Relaxed structures: YHOS

In YHOS, a fraction x of the Y atoms was replaced by Lu. Every composition used one cell of 8 atoms with 2 of these sites, and the atoms and the lattice relaxed.

YHOS (P21/m), relaxed in r2SCAN (VASP):
{"group": "P2_1/m", "cell": {"a": 5.456, "b": 3.917, "c": 6.326, "beta": 113.68}, "sites": [["H", "2e", 0.3657, 0.25, 0.105], ["O", "2e", 0.1813, 0.25, 0.0904], ["S", "2e", 0.3068, 0.25, 0.6323], ["Y", "2e", 0.1493, 0.75, 0.2853]]}

YHOS (P21/m), relaxed in PBEsol (VASP):
{"group": "P2_1/m", "cell": {"a": 5.404, "b": 3.865, "c": 6.288, "beta": 113.97}, "sites": [["H", "2e", 0.3771, 0.25, 0.1149], ["O", "2e", 0.1849, 0.25, 0.0908], ["S", "2e", 0.3079, 0.25, 0.6321], ["Y", "2e", 0.1466, 0.75, 0.2845]]}

YHOS (P21/m), relaxed in MS-PBEl (VASP):
{"group": "P2_1/m", "cell": {"a": 5.477, "b": 3.95, "c": 6.399, "beta": 113.62}, "sites": [["H", "2e", 0.3662, 0.25, 0.1067], ["O", "2e", 0.1813, 0.25, 0.0897], ["S", "2e", 0.3046, 0.25, 0.6273], ["Y", "2e", 0.1486, 0.75, 0.285]]}

YLuH2O2S2 (Pm), relaxed in PBEsol (VASP):
{"group": "Pm", "cell": {"a": 5.358, "b": 3.826, "c": 6.237, "beta": 113.83}, "sites": [["H", "1a", 0.3804, 0, 0.1201], ["H", "1b", 0.6239, 0.5, 0.8924], ["Lu", "1b", 0.1458, 0.5, 0.2828], ["O", "1a", 0.1854, 0, 0.0924], ["O", "1b", 0.8159, 0.5, 0.9116], ["S", "1a", 0.3053, 0, 0.625], ["S", "1b", 0.6902, 0.5, 0.3619], ["Y", "1a", 0.8533, 0, 0.7137]]}

YLuH2O2S2 (Pm), relaxed in MS-PBEl (VASP):
{"group": "Pm", "cell": {"a": 5.43, "b": 3.899, "c": 6.339, "beta": 113.71}, "sites": [["H", "1a", 0.3706, 0, 0.116], ["H", "1b", 0.6345, 0.5, 0.8962], ["Lu", "1b", 0.1447, 0.5, 0.2852], ["O", "1a", 0.182, 0, 0.0931], ["O", "1b", 0.8202, 0.5, 0.9113], ["S", "1a", 0.3029, 0, 0.6202], ["S", "1b", 0.6918, 0.5, 0.3648], ["Y", "1a", 0.8532, 0, 0.7131]]}

LuHOS (P21/m), relaxed in r2SCAN (VASP):
{"group": "P2_1/m", "cell": {"a": 5.351, "b": 3.834, "c": 6.223, "beta": 113.46}, "sites": [["H", "2e", 0.3697, 0.25, 0.1069], ["Lu", "2e", 0.1471, 0.75, 0.2848], ["O", "2e", 0.1812, 0.25, 0.0906], ["S", "2e", 0.3067, 0.25, 0.6311]]}

LuHOS (P21/m), relaxed in PBEsol (VASP):
{"group": "P2_1/m", "cell": {"a": 5.311, "b": 3.787, "c": 6.184, "beta": 113.69}, "sites": [["H", "2e", 0.3798, 0.25, 0.1135], ["Lu", "2e", 0.1461, 0.75, 0.2847], ["O", "2e", 0.1847, 0.25, 0.0902], ["S", "2e", 0.3073, 0.25, 0.6312]]}

LuHOS (P21/m), relaxed in MS-PBEl (VASP):
{"group": "P2_1/m", "cell": {"a": 5.374, "b": 3.837, "c": 6.271, "beta": 113.42}, "sites": [["H", "2e", 0.3708, 0.25, 0.1122], ["Lu", "2e", 0.1424, 0.75, 0.2869], ["O", "2e", 0.1812, 0.25, 0.0911], ["S", "2e", 0.3066, 0.25, 0.6275]]}

LuHOS (P21/m), relaxed in HSE06 (VASP):
{"group": "P2_1/m", "cell": {"a": 5.364, "b": 3.85, "c": 6.253, "beta": 113.55}, "sites": [["H", "2e", 0.3685, 0.25, 0.1062], ["Lu", "2e", 0.1487, 0.75, 0.2849], ["O", "2e", 0.1812, 0.25, 0.0903], ["S", "2e", 0.3051, 0.25, 0.6287]]}
